Relaxed structures from a DFT study of these cases:
- solid Hf(C5H5)2Cl2; molecular crystal, 4 formula units per primitive cell, hypothetical packing copied from the Zr analogue
- gaseous Hf(C5H5)2Cl2; 4 formula units per primitive cell, hypothetical packing copied from the Zr analogue

They can include metastable forms, forms that only their symmetry keeps from distorting, and reference structures, such as a clean host or a free molecule. Many lattices were held, and may come from another functional.

The crystal (Hf(C5H5)2Cl2), relaxed in rev-vdW-DF2 with the lattice free:
{"group": "P-1", "cell": {"a": 7.952, "b": 11.686, "c": 12.139, "alpha": 70.13, "beta": 76.89, "gamma": 86.95}, "sites": [["C", "2i", 0.1203, 0.929, 0.785], ["C", "2i", 0.124, 0.6238, 0.3234], ["C", "2i", 0.1289, 0.331, 0.2612], ["C", "2i", 0.1463, 0.8746, 0.904], ["C", "2i", 0.1571, 0.8418, 0.7261], ["C", "2i", 0.1671, 0.7365, 0.228], ["C", "2i", 0.1996, 0.7539, 0.9179], ["C", "2i", 0.2032, 0.7318, 0.8093], ["C", "2i", 0.219, 0.4103, 0.1487], ["C", "2i", 0.2193, 0.2195, 0.2886], ["C", "2i", 0.2755, 0.5542, 0.3274], ["C", "2i", 0.3454, 0.7375, 0.1747], ["C", "2i", 0.3622, 0.2531, 0.5984], ["C", "2i", 0.3632, 0.1948, 0.7214], ["C", "2i", 0.367, 0.3496, 0.1069], ["C", "2i", 0.3681, 0.2327, 0.1941], ["C", "2i", 0.4132, 0.624, 0.2371], ["C", "2i", 0.4594, 0.1822, 0.5322], ["C", "2i", 0.4652, 0.0893, 0.7315], ["C", "2i", 0.4794, 0.9195, 0.3854], ["Cl", "2i", 0.0876, 0.8549, 0.431], ["Cl", "2i", 0.1351, 0.3838, 0.9098], ["Cl", "2i", 0.2665, 0.0768, 0.0524], ["Cl", "2i", 0.295, 0.5776, 0.5762], ["H", "2i", 0.0028, 0.4044, 0.6177], ["H", "2i", 0.0111, 0.3513, 0.3167], ["H", "2i", 0.0779, 0.021, 0.7455], ["H", "2i", 0.0794, 0.8106, 0.2023], ["H", "2i", 0.128, 0.9184, 0.9719], ["H", "2i", 0.1484, 0.8556, 0.6342], ["H", "2i", 0.1775, 0.5005, 0.102], ["H", "2i", 0.1807, 0.1397, 0.3686], ["H", "2i", 0.2277, 0.6888, 0.9995], ["H", "2i", 0.2379, 0.6472, 0.7917], ["H", "2i", 0.2865, 0.4634, 0.3897], ["H", "2i", 0.2988, 0.2256, 0.7952], ["H", "2i", 0.3009, 0.3389, 0.5618], ["H", "2i", 0.3983, 0.9896, 0.4085], ["H", "2i", 0.4186, 0.8114, 0.1001], ["H", "2i", 0.454, 0.4046, 0.7824], ["H", "2i", 0.4598, 0.3853, 0.0214], ["H", "2i", 0.4638, 0.164, 0.1878], ["H", "2i", 0.4857, 0.2046, 0.4351], ["H", "2i", 0.4931, 0.0263, 0.8145], ["Hf", "2i", 0.1036, 0.2371, 0.111], ["Hf", "2i", 0.3338, 0.7356, 0.3806]]}

A free molecule (10 C, 2 Cl, 10 H and 1 Hf atoms), relaxed in rev-vdW-DF2:
23
pbc="F F F"
H -0.281 -1.354 2.728
H -2.014 0.346 1.555
H 0.297 -3.307 0.963
H -2.476 -0.545 -0.963
H -1.071 -2.817 -1.303
H -1.601 1.908 -0.623
H 0.088 1.474 -2.678
H -0.119 2.163 1.632
H 2.604 1.498 -1.711
H 2.475 1.942 0.941
Cl 1.28 -1.372 -2.193
Cl 2.432 -0.942 1.236
C -0.695 -1.449 1.727
C -1.589 -0.547 1.104
C -0.395 -2.485 0.797
C -1.832 -1.014 -0.222
C -1.112 -2.226 -0.393
C -0.517 1.86 -0.561
C 0.37 1.652 -1.643
C 0.262 1.993 0.627
C 1.7 1.672 -1.134
C 1.631 1.903 0.259
Hf 0.563 -0.351 -0.145
